Relaxed structures: PtAl4Ge

Films of PtAl4Ge with (101) faces were cut to different thicknesses. Each has the bulk's composition, and bare surfaces. Indices refer to the conventional cell of the ordered crystal (P4/mmm). The in-plane lattice was held at the bulk's, and all atoms relaxed.

The (101) surface of PtAl4Ge (P4/mmm), 3.4 Å film, relaxed in r2SCAN:
6
Lattice="7.248 0 0 0 4.2691 0 0 0 14.824" pbc="T T F"
Al 3.604 2.135 6.74
Al 7.043 0 6.797
Pt 4.712 0 7.412
Ge 1.088 2.135 7.412
Al 2.381 0 8.027
Al 5.82 2.135 8.084

The (101) surface of PtAl4Ge (P4/mmm), 3.4 Å film, relaxed in PBEsol:
6
Lattice="7.2272 0 0 0 4.275 0 0 0 14.824" pbc="T T F"
Al 3.596 2.137 6.725
Al 7.025 0 6.779
Pt 4.699 0 7.412
Ge 1.085 2.137 7.412
Al 2.372 0 8.045
Al 5.801 2.137 8.099

The (101) surface of PtAl4Ge (P4/mmm), 6.9 Å film, relaxed in r2SCAN:
12
Lattice="7.248 0 0 0 4.2691 0 0 0 18.2709" pbc="T T F"
Al 6.965 0 6.75
Al 3.661 2.135 6.795
Ge 1.055 2.135 7.206
Pt 4.687 0 7.518
Al 2.314 0 8.273
Al 5.841 2.135 8.345
Al 1.047 2.135 9.925
Al 4.574 0 9.997
Pt 2.201 0 10.753
Ge 5.833 2.135 11.064
Al 7.171 0 11.521
Al 3.227 2.135 11.476

The (101) surface of PtAl4Ge (P4/mmm), 6.9 Å film, relaxed in PBEsol:
12
Lattice="7.2272 0 0 0 4.275 0 0 0 18.2709" pbc="T T F"
Al 6.958 0 6.754
Al 3.67 2.137 6.787
Ge 1.068 2.137 7.181
Pt 4.683 0 7.523
Al 2.305 0 8.269
Al 5.83 2.137 8.377
Al 1.038 2.137 9.894
Al 4.563 0 10.002
Pt 2.185 0 10.747
Ge 5.801 2.137 11.09
Al 7.138 0 11.516
Al 3.198 2.137 11.484

The (101) surface of PtAl4Ge (P4/mmm), 10.3 Å film, relaxed in r2SCAN:
18
Lattice="7.248 0 0 0 4.2691 0 0 0 21.7177" pbc="T T F"
Al 6.887 0 6.708
Al 3.538 2.135 6.767
Ge 0.98 2.135 7.26
Pt 4.593 0 7.478
Al 5.754 2.135 8.238
Al 2.232 0 8.322
Al 4.514 0 9.951
Al 1.089 2.135 10.014
Pt 2.176 0 10.859
Ge 5.8 2.135 10.859
Al 3.264 2.135 11.703
Al 7.086 0 11.767
Al 2.12 0 13.396
Al 5.846 2.135 13.479
Pt 7.007 0 14.24
Ge 3.373 2.135 14.458
Al 4.713 0 15.01
Al 0.815 2.135 14.951

The (101) surface of PtAl4Ge (P4/mmm), 10.3 Å film, relaxed in PBEsol:
18
Lattice="7.2272 0 0 0 4.275 0 0 0 21.7177" pbc="T T F"
Al 6.888 0 6.707
Al 3.545 2.137 6.766
Ge 0.993 2.137 7.231
Pt 4.593 0 7.484
Al 5.757 2.137 8.25
Al 2.224 0 8.319
Al 4.51 0 9.959
Al 1.089 2.137 9.999
Pt 2.17 0 10.859
Ge 5.783 2.137 10.859
Al 3.25 2.137 11.719
Al 7.057 0 11.759
Al 2.116 0 13.399
Al 5.81 2.137 13.468
Pt 6.974 0 14.234
Ge 3.346 2.137 14.486
Al 4.679 0 15.01
Al 0.795 2.137 14.952

The (101) surface of PtAl4Ge (P4/mmm), 13.8 Å film, relaxed in r2SCAN:
24
Lattice="7.248 0 0 0 4.2691 0 0 0 25.1646" pbc="T T F"
Al 6.845 0 6.698
Al 3.514 2.135 6.78
Ge 0.944 2.135 7.196
Pt 4.563 0 7.504
Al 2.177 0 8.293
Al 5.729 2.135 8.257
Al 4.433 0 9.965
Al 0.98 2.135 9.96
Pt 2.076 0 10.824
Ge 5.728 2.135 10.889
Al 3.146 2.135 11.62
Al 7.014 0 11.811
Al 2.05 0 13.354
Al 5.919 2.135 13.544
Pt 6.989 0 14.341
Ge 3.336 2.135 14.276
Al 4.631 0 15.2
Al 0.837 2.135 15.205
Al 6.888 0 16.872
Al 3.335 2.135 16.908
Pt 4.501 0 17.661
Ge 0.872 2.135 17.969
Al 5.55 2.135 18.385
Al 2.219 0 18.467

The (101) surface of PtAl4Ge (P4/mmm), 13.8 Å film, relaxed in PBEsol:
24
Lattice="7.2272 0 0 0 4.275 0 0 0 25.1646" pbc="T T F"
Al 6.889 0 6.69
Al 3.578 2.137 6.772
Ge 1.017 2.137 7.13
Pt 4.615 0 7.52
Al 2.214 0 8.284
Al 5.786 2.137 8.278
Al 0.995 2.137 9.918
Al 4.455 0 9.982
Pt 2.077 0 10.814
Ge 5.73 2.137 10.901
Al 3.141 2.137 11.622
Al 6.993 0 11.811
Al 2.045 0 13.354
Al 5.897 2.137 13.543
Ge 3.308 2.137 14.264
Pt 6.961 0 14.35
Al 4.583 0 15.182
Al 0.816 2.137 15.247
Al 6.825 0 16.88
Al 3.253 2.137 16.887
Pt 4.423 0 17.644
Ge 0.794 2.137 18.035
Al 5.46 2.137 18.392
Al 2.149 0 18.475
